Relaxed structures from a DFT study of a vacancy of O next to a vacancy of O in HfO2 (Pca21); on the O site with 3 Hf at a mean 2.10 Å and the O site with 4 Hf at a mean 2.18 Å

They can include metastable forms, forms that only their symmetry keeps from distorting, and reference structures, such as a clean host or a free molecule. Many lattices were held, and may come from another functional. Learned potentials proposed many of the starting structures, and made any amorphous part.

A supercell with the defect (48 Hf and 94 O atoms, charge +1, net moment 1 μB), relaxed in HSE06:
142
Lattice="-5.2461 -10.0602 5.0588 -5.2461 5.0301 -10.1176 5.2461 -5.0301 -10.1176" pbc="T T T"
Hf -0.184 -1.181 -17.699
O -1.415 -4.834 -16.438
O -1.431 0.175 -16.44
O -0.742 -2.191 -15.898
Hf -2.43 -6.221 -15.168
Hf 0.174 -3.863 -15.166
Hf -2.455 -1.179 -15.166
O -3.837 -5.21 -13.918
O -1.215 -4.843 -13.894
O -3.841 -0.191 -13.915
O -1.217 0.183 -13.913
O -4.538 -7.888 -13.365
O -1.918 -7.201 -13.357
O -4.53 -2.861 -13.378
O 0.709 -2.855 -13.368
O -1.918 -2.173 -13.372
Hf -2.803 -8.893 -12.641
Hf -5.428 -6.226 -12.615
Hf -0.176 -6.2 -12.625
Hf 2.447 -3.858 -12.643
Hf -2.789 -3.849 -12.618
Hf -0.168 -1.171 -12.641
Hf -2.792 1.173 -12.634
O -4.046 -10.247 -11.382
O -1.418 -9.873 -11.374
O -4.037 -5.212 -11.383
O 1.216 -5.207 -11.383
O 3.844 -4.835 -11.384
O -4.031 -0.189 -11.393
O -1.395 0.194 -11.385
O -1.412 -4.839 -11.34
O -5.959 -2.175 -10.864
O -3.334 -7.884 -10.834
O -5.954 -7.209 -10.828
O -0.707 -7.194 -10.819
O -3.332 -2.855 -10.831
O 1.915 -2.853 -10.834
O -0.707 -2.169 -10.845
O -3.318 2.167 -10.83
Hf -2.454 -11.241 -10.107
Hf -5.075 -8.894 -10.103
Hf 0.166 -8.89 -10.108
Hf -2.461 -6.216 -10.1
Hf 2.804 -6.199 -10.116
Hf -5.08 -3.852 -10.115
Hf 0.182 -3.838 -10.107
Hf -2.447 -1.165 -10.117
Hf -5.068 1.174 -10.119
O -3.839 -10.249 -8.854
O -3.837 -5.215 -8.851
O 1.409 -5.213 -8.862
O -6.456 -4.844 -8.851
O 4.034 -4.847 -8.853
O -3.84 -0.188 -8.857
O -6.464 0.191 -8.867
O -1.204 0.194 -8.86
O -1.215 -9.886 -8.848
O -1.215 -4.805 -8.761
O -1.912 -12.23 -8.298
O -4.524 -7.888 -8.301
O 0.685 -7.908 -8.289
O -7.154 -7.201 -8.297
O -1.892 -7.211 -8.312
O 3.315 -7.201 -8.308
O -4.537 -2.862 -8.294
O 0.718 -2.845 -8.321
O -7.154 -2.173 -8.318
O -1.922 -2.162 -8.319
O -4.544 2.167 -8.307
Hf -0.166 -11.241 -7.585
Hf -2.782 -8.888 -7.587
Hf 2.439 -8.885 -7.587
Hf -5.418 -6.204 -7.583
Hf -0.164 -6.189 -7.638
Hf -8.038 -3.858 -7.583
Hf 2.443 -3.853 -7.581
Hf -2.815 -3.84 -7.588
Hf -5.425 -1.161 -7.591
Hf -0.181 -1.176 -7.587
Hf -2.802 1.172 -7.581
O 1.239 -10.268 -6.313
O -4.01 -10.244 -6.326
O -1.361 -9.822 -6.303
O -9.271 -5.217 -6.323
O -4.014 -5.216 -6.317
O 1.153 -5.194 -6.341
O -6.644 -4.841 -6.321
O -4.033 -0.198 -6.323
O -1.41 0.17 -6.324
O -0.703 -12.218 -5.774
O -3.258 -7.897 -5.775
O 1.803 -7.841 -5.803
O -5.925 -7.196 -5.768
O -8.567 -2.866 -5.774
O -3.308 -2.892 -5.761
O 1.925 -2.859 -5.773
O -5.944 -2.166 -5.78
O -0.737 -2.237 -5.823
O -3.34 2.168 -5.78
Hf 0.177 -13.918 -5.051
Hf -5.059 -8.889 -5.05
Hf -2.451 -1.178 -5.051
Hf -2.441 -11.232 -5.049
Hf 0.215 -8.978 -5.012
Hf -7.69 -6.204 -5.049
Hf -2.534 -6.181 -5.033
Hf 0.194 -3.857 -5.034
Hf -5.082 -3.85 -5.047
O -1.249 -4.834 -3.862
O -3.828 -10.239 -3.795
O -1.207 -9.895 -3.774
O -9.085 -5.221 -3.796
O -3.859 -5.195 -3.779
O -6.465 -4.841 -3.788
O -3.836 -0.187 -3.796
O -1.21 0.182 -3.8
O -4.522 -7.872 -3.258
O -1.886 -7.226 -3.313
O -1.918 -12.238 -3.247
O -7.163 -7.203 -3.243
O 0.709 -2.86 -3.237
O -4.545 -2.843 -3.248
O -1.912 -2.164 -3.246
Hf -0.181 -6.201 -2.553
Hf -2.794 -8.888 -2.523
Hf -5.431 -6.206 -2.512
Hf -2.807 -3.835 -2.519
Hf -0.171 -1.167 -2.517
O -4.039 -10.252 -1.265
O -1.415 -9.877 -1.256
O -4.037 -5.215 -1.26
O -1.408 -4.848 -1.299
O -3.331 -7.884 -0.732
O -5.96 -7.21 -0.718
O -3.334 -2.856 -0.713
O -0.706 -2.172 -0.718
Hf -2.451 -11.233 0.014
Hf -5.07 -8.889 0.005
Hf -2.448 -6.2 -0.003
O -3.835 -10.248 1.266
O -3.835 -5.216 1.268
O -4.532 -7.888 1.808
